Relaxed crystal structures

Nd4Ga2O9 (P21/c), relaxed in r2SCAN:
{"group": "P2_1/c", "cell": {"a": 7.789, "b": 11.02, "c": 11.543, "beta": 109.09}, "sites": [["Nd", "4e", 0.0222, 0.1047, 0.2836], ["Nd", "4e", 0.1653, 0.6232, 0.5699], ["Nd", "4e", 0.3342, 0.1205, 0.9107], ["Nd", "4e", 0.4758, 0.5889, 0.1924], ["Ga", "4e", 0.1552, 0.185, 0.6151], ["Ga", "4e", 0.2833, 0.6879, 0.8728], ["O", "4e", 0.0672, 0.0097, 0.8969], ["O", "4e", 0.0677, 0.7486, 0.8865], ["O", "4e", 0.1385, 0.2294, 0.4605], ["O", "4e", 0.2036, 0.0309, 0.6773], ["O", "4e", 0.2659, 0.7261, 0.2319], ["O", "4e", 0.2812, 0.5282, 0.8333], ["O", "4e", 0.2847, 0.2241, 0.2487], ["O", "4e", 0.4227, 0.0055, 0.1053], ["O", "4e", 0.4266, 0.7346, 0.0242]]}
